Relaxed surfaces of MgTiHfScO6 (R3)

Miller indices refer to the conventional cell with roughly a = 5.3 Å, c = 14.0 Å. A slab's termination, or an adsorbate's site, needn't be the most stable one. Unless it was free, the lattice is the bulk crystal's, which may come from another functional.

A (0001) slab (3 Hf, 3 Mg, 18 O, 3 Sc and 3 Ti atoms, net moment 3 μB), relaxed in r2SCAN with the first 12 atoms held:
30
Lattice="5.2916 0 0 -2.6458 4.5827 0 0 0 28.3664" pbc="T T F"
Ti 0 0 11.585
Mg 0 3.055 12.141
O 1.599 0.04 12.952
O 4.457 1.365 12.952
O 1.881 3.178 12.952
Hf 2.646 1.528 13.839
Sc 0 0 14.464
O 3.4 0.114 15.293
O 1.044 1.581 15.293
O 3.493 2.888 15.293
Ti 0 3.055 16.225
Mg 2.646 1.528 16.782
Mg 0 0 8.09
O 1.866 0.066 8.373
O 4.301 1.582 8.373
O 1.77 2.934 8.373
Hf 0 3.055 9.225
Sc 2.646 1.528 9.607
O 0.747 1.587 10.69
O -1.645 3.143 10.69
O 0.898 4.436 10.69
O -0.763 1.616 17.624
O 1.628 3.114 17.624
O -0.865 4.435 17.624
Hf 0 0 18.603
Sc 0 3.055 19.024
O 3.621 0.026 19.957
O 0.857 1.434 19.957
O 3.459 3.123 19.957
Ti 2.646 1.528 20.438

A (01-12) slab (3 Hf, 3 Mg, 18 O, 3 Sc and 3 Ti atoms, net moment 3 μB), relaxed in r2SCAN with the first 10 atoms held:
30
Lattice="5.2916 0 0 0 5.5562 0 0 0 24.988" pbc="T T F"
O 1.811 1.396 11.328
O 0.847 4.189 11.343
Hf 0 2.226 11.68
Ti 2.646 5.06 11.716
O 4.245 0.667 12.434
O 3.69 3.471 12.434
Sc 2.646 1.909 13.299
Mg 0 4.684 13.298
O 1.881 5.429 13.641
O 0.754 2.664 13.66
O 3.544 1.059 7.476
O 4.428 3.778 7.548
Ti 5.147 1.922 7.945
Hf 2.798 4.782 7.924
O 1.051 0.431 8.472
O 1.595 3.217 8.541
Mg 2.605 1.697 9.437
Sc 0.089 4.395 9.434
O 4.528 2.395 9.808
O 3.419 5.163 9.768
O 3.505 1.696 15.084
O 4.506 4.509 15.139
Hf 2.64 5.254 15.539
Ti 0.024 2.519 15.612
O 1.095 0.947 16.32
O 1.637 3.698 16.343
Mg 2.791 2.15 16.968
Sc 5.19 4.939 17.062
O 4.552 3.012 17.279
O 3.485 0.262 17.357

A (10-14) slab (4 Hf, 4 Mg, 24 O, 4 Sc and 4 Ti atoms, net moment 4 μB), relaxed in r2SCAN with the first 18 atoms held:
40
Lattice="5.2916 0 0 0 7.6729 0 0 0 26.1124" pbc="T T F"
O 1.881 3.036 11.171
O 3.4 6.893 11.16
Ti 2.646 1.091 11.41
Hf 2.646 4.887 11.462
Mg 0 2.644 11.891
Sc 0 6.482 11.888
O 0.847 0.66 12.254
O 4.457 4.48 12.268
O 3.69 1.701 13.044
O 1.599 5.535 13.069
O 0.754 2.869 13.931
O 4.527 6.686 13.943
Hf 0 0.864 14.234
Ti 0 4.74 14.182
Sc 2.646 2.459 14.66
Mg 2.646 6.293 14.663
O 1.811 0.457 15.04
O 3.493 4.31 15.025
O 3.7 2.089 7.61
O 4.629 6.999 8.447
O 0.69 3.382 8.474
Hf 5.127 1.299 8.644
Ti 5.212 5.097 8.868
Sc 2.567 2.827 9.005
Mg 2.768 6.805 9.232
O 1.787 0.87 9.371
O 3.384 4.749 9.364
O 1.099 5.785 10.22
O 4.215 1.867 10.298
O 4.21 1.478 15.806
O 1.028 5.355 15.762
O 1.917 2.598 16.694
O 3.433 6.519 16.797
Ti 2.464 0.493 16.932
Hf 2.704 4.451 17.087
Mg 0.046 2.259 17.298
Sc 0.129 5.95 17.539
O 0.817 0.326 17.73
O 4.487 4.007 17.762
O 1.598 5.164 18.491

A (11-23) slab (5 Hf, 5 Mg, 30 O, 5 Sc and 5 Ti atoms, net moment 5 μB), relaxed in r2SCAN with the first 14 atoms held:
50
Lattice="5.5562 0 0 2.5198 8.8122 0 0 0 26.1829" pbc="T T F"
O 4.189 0.335 11.116
Hf 2.226 0.952 11.787
Sc 4.429 6.678 12.097
O 2.392 7.218 12.737
O 0.667 1.567 12.921
Ti 5.06 3.32 12.969
O 1.396 4.24 12.982
Mg 4.684 0.249 13.245
O 3.471 2.067 13.163
O 5.183 8.225 13.244
O 4.189 5.101 13.415
Hf 2.226 5.718 14.086
Sc 1.909 2.632 14.396
O 5.429 3.172 15.035
Sc 6.752 6.191 7.776
O 4.877 6.519 8.198
O 2.991 0.973 8.448
O 0.523 1.458 8.463
O 3.729 3.466 8.477
Ti 1.996 2.539 8.637
O 6.626 4.395 8.67
Mg 4.058 8.368 8.682
O 2.19 7.507 8.805
Hf 4.632 4.912 9.49
Sc 4.504 1.733 9.591
O 2.278 2.528 10.489
O 3.148 5.597 10.677
Ti 7.539 7.357 10.677
O 3.891 8.294 10.726
O 5.154 3.414 10.898
O 5.947 6.083 10.861
Mg 1.564 4.364 10.993
Ti 5.112 8.121 15.245
O 6.264 6.378 15.259
O 4.509 0.211 15.353
O 3.52 6.805 15.427
O 2.677 4.173 15.515
Mg 4.712 5.033 15.481
O 1.788 1 15.631
Hf 5.26 1.771 16.576
Sc 7.651 7.512 16.711
Ti 2.61 3.945 17.432
O 4.38 4.905 17.515
O 5.536 7.886 17.493
O 3.657 2.247 17.584
O 1.157 2.833 17.647
O 0.328 0.19 17.732
Mg 2.189 0.929 17.696
O 1.773 5.742 17.985
Hf 5.496 6.166 18.42
